Relaxed point defects in HgTeCu3I3 (R3m)

Each is one defect in a periodic cell, named by the atoms that it adds and removes. Nearby atoms may have rearranged, and its site needn't be the most stable one. Unless it was free, the lattice is the bulk crystal's, which may come from another functional.

One interstitial H atom (Cu18HHg6I18Te6, charge +1), loosely relaxed in r2SCAN:
49
Lattice="0 -10.0199 -3.6479 0 0 10.9438 -13.0163 -2.505 -3.6479" pbc="T T T"
I -10.939 -8.739 -4.72
Cu -10.819 -6.279 -3.785
Cu -4.385 -10.071 -3.749
Hg -8.649 -9.964 -3.249
I -4.411 -10.122 -1.072
I -10.802 -6.278 -1.073
I -6.62 -6.221 -1.08
I -2.131 -6.214 -1.059
I -8.664 -2.576 -1.076
Te -0.329 -9.867 -0.748
Te -8.702 -10.028 -0.595
Te -4.355 -2.5 -0.614
H -11.866 -3.265 -0.404
Cu -10.841 -11.24 -0.121
Cu -8.681 -7.573 -0.082
Cu -0.016 -7.464 -0.057
Cu -6.46 -3.76 -0.106
Cu -2.233 -3.738 -0.13
Cu -10.431 -4.027 0.111
Hg -0.017 -0.034 0.205
Hg -4.419 -7.523 0.383
I -10.781 -11.23 2.575
I -6.608 -11.244 2.576
I -8.697 -7.638 2.574
I -0.032 -7.619 2.581
I -10.95 -3.721 2.616
I -6.443 -3.732 2.569
I -2.278 -3.722 2.574
Te -4.363 -7.523 3.035
Cu -6.482 -8.776 3.518
Cu -2.243 -8.771 3.504
Cu -10.907 -8.749 3.518
Cu -6.59 -1.279 3.548
Cu -4.362 -5.074 3.56
Cu -2.273 -1.287 3.581
Hg -8.584 -5.105 4.042
Hg -0.086 -5.034 4.04
I -6.449 -8.718 6.208
I -2.301 -8.717 6.213
I -4.366 -5.113 6.218
I -2.121 -1.229 6.236
Te -8.712 -5.013 6.696
Te -0.031 -5.032 6.692
Cu -6.572 -6.24 7.165
Cu -2.174 -6.24 7.178
Cu -8.679 -2.559 7.163
Cu -0.041 -2.577 7.18
Hg -4.402 -2.572 7.675
I -0.014 -2.633 9.864

One interstitial H atom (Cu18HHg6I18Te6, charge -1), loosely relaxed in r2SCAN:
49
Lattice="0 -10.0199 -3.6479 0 0 10.9438 -13.0163 -2.505 -3.6479" pbc="T T T"
I -10.821 -8.757 -4.767
Cu -10.757 -6.285 -3.867
Cu -12.901 -10.117 -3.811
Cu -4.348 -9.899 -3.521
Hg -8.673 -10.266 -3.293
I -10.919 -6.259 -1.21
I -6.927 -6.237 -1.208
I -8.746 -2.636 -1.205
I -1.831 -6.176 -1.098
I -4.352 -9.864 -0.897
Te -8.707 -10.077 -0.63
Te -4.241 -2.303 -0.552
Cu -10.911 -3.8 -0.264
Cu -2.133 -3.663 -0.283
Cu -8.859 -7.614 -0.216
Cu -10.835 -11.314 -0.139
Cu -6.48 -11.174 -0.143
H -4.397 -5.072 -0.091
Cu -5.784 -4.173 0.134
Hg -0.005 -0.012 0.382
Hg -4.349 -6.379 0.999
I -10.813 -11.236 2.526
I -8.686 -7.66 2.497
I 0 -7.637 2.547
I -10.949 -3.73 2.452
I -6.645 -11.265 2.555
I -2.33 -3.683 2.592
I -6.368 -3.705 2.691
Te -12.997 -7.528 2.986
Te -0.04 -0.048 3.036
Te -4.329 -7.731 3.255
Cu -10.885 -8.774 3.519
Cu -2.105 -8.844 3.521
Cu -13.012 -5.069 3.484
Cu -2.239 -1.19 3.516
Cu -6.565 -8.826 3.58
Cu -4.336 -5.21 3.72
Hg -8.799 -5.068 3.915
Hg -0.095 -5.005 3.968
I -12.924 -5.047 6.145
I -2.089 -1.275 6.222
I -6.474 -8.765 6.278
I -2.22 -8.719 6.277
I -4.326 -5.108 6.374
Te -8.658 -5.019 6.568
Cu -6.574 -6.305 7.129
Cu -8.764 -2.58 7.11
Cu -2.081 -6.268 7.218
Hg -4.431 -2.479 7.728

One interstitial H atom (Cu18HHg6I18Te6, atomic moments summing to 0.8 μB), loosely relaxed in r2SCAN:
49
Lattice="0 -10.0199 -3.6479 0 0 10.9438 -13.0163 -2.505 -3.6479" pbc="T T T"
I -10.831 -8.767 -4.759
Cu -12.936 -10.082 -3.803
Cu -10.788 -6.296 -3.797
Cu -4.352 -9.893 -3.489
Hg -8.71 -10.274 -3.301
Hg -12.992 -2.535 -3.27
I -6.827 -6.301 -1.187
I -8.707 -2.656 -1.183
I -13.011 -10.148 -1.098
I -10.891 -6.249 -1.148
I -1.933 -6.158 -1.067
I -4.348 -9.902 -0.895
Te -8.695 -10.074 -0.638
Te -4.239 -2.308 -0.566
Cu -10.818 -11.317 -0.151
Cu -8.849 -7.612 -0.197
Cu -10.904 -3.766 -0.245
Cu -2.119 -3.609 -0.16
Cu -6.485 -11.176 -0.124
H -4.402 -4.844 -0.084
Cu -5.859 -4.137 0.089
Hg -4.338 -6.403 0.833
I -10.794 -11.261 2.519
I -8.691 -7.656 2.504
I -10.947 -3.75 2.476
I -6.616 -11.283 2.568
I -2.306 -3.681 2.599
I -6.4 -3.705 2.683
Te -12.994 -7.548 3
Te -0.037 -0.025 3.034
Te -4.335 -7.669 3.156
Cu -10.87 -8.8 3.5
Cu -6.537 -8.823 3.505
Cu -2.134 -8.815 3.511
Cu -2.219 -1.184 3.532
Cu -4.343 -5.168 3.637
Hg -8.819 -5.087 3.951
Hg -0.078 -5.056 3.984
I -6.462 -8.781 6.234
I -12.929 -5.059 6.168
I -2.103 -1.269 6.241
I -2.243 -8.74 6.261
I -4.328 -5.127 6.322
Te -8.684 -5.039 6.603
Cu -6.581 -6.312 7.115
Cu -8.739 -2.585 7.124
Cu -0.004 -2.583 7.137
Cu -2.09 -6.293 7.243
Hg -4.414 -2.556 7.713
